Relaxed crystal structures

CuC6O4N6H4 (C2/m), relaxed in r2SCAN+rVV10:
{"group": "C2/m", "cell": {"a": 18.744, "b": 7.639, "c": 7.187, "beta": 107.51}, "sites": [["Cu", "4e", 0.25, 0.25, 0], ["C", "4i", 0.0476, 0, 0.7783], ["C", "4i", 0.3169, 0, 0.5309], ["C", "8j", 0.0943, 0.1457, 0.822], ["C", "8j", 0.1939, 0.354, 0.5917], ["O", "8j", 0.0632, 0.1424, 0.3385], ["O", "8j", 0.1667, 0.3575, 0.1825], ["N", "4i", 0.031, 0, 0.3035], ["N", "4i", 0.3293, 0, 0.7328], ["N", "8j", 0.1645, 0.0895, 0.8876], ["N", "8j", 0.2113, 0.4104, 0.7742], ["H", "8j", 0.0805, 0.2828, 0.8092], ["H", "8j", 0.1879, 0.2173, 0.5536]]}

CuC6O4N6H4 (P21/c), relaxed in r2SCAN+rVV10:
{"group": "P2_1/c", "cell": {"a": 6.849, "b": 7.868, "c": 8.429, "beta": 114.03}, "sites": [["Cu", "2a", 0, 0, 0], ["N", "4e", 0.2798, 0.0408, 0.1859], ["C", "4e", 0.2608, 0.126, 0.3194], ["N", "4e", 0.4432, 0.1889, 0.4316], ["N", "4e", 0.5824, 0.141, 0.3636], ["C", "4e", 0.4848, 0.0529, 0.2175], ["H", "4e", 0.7431, 0.1733, 0.4165], ["H", "4e", 0.5673, 1.0021, 0.1434], ["O", "4e", 0.8981, 0.0773, 0.1772], ["O", "4e", 0.0115, 0.1964, 0.441], ["C", "4e", 0.0431, 0.1368, 0.3169]]}
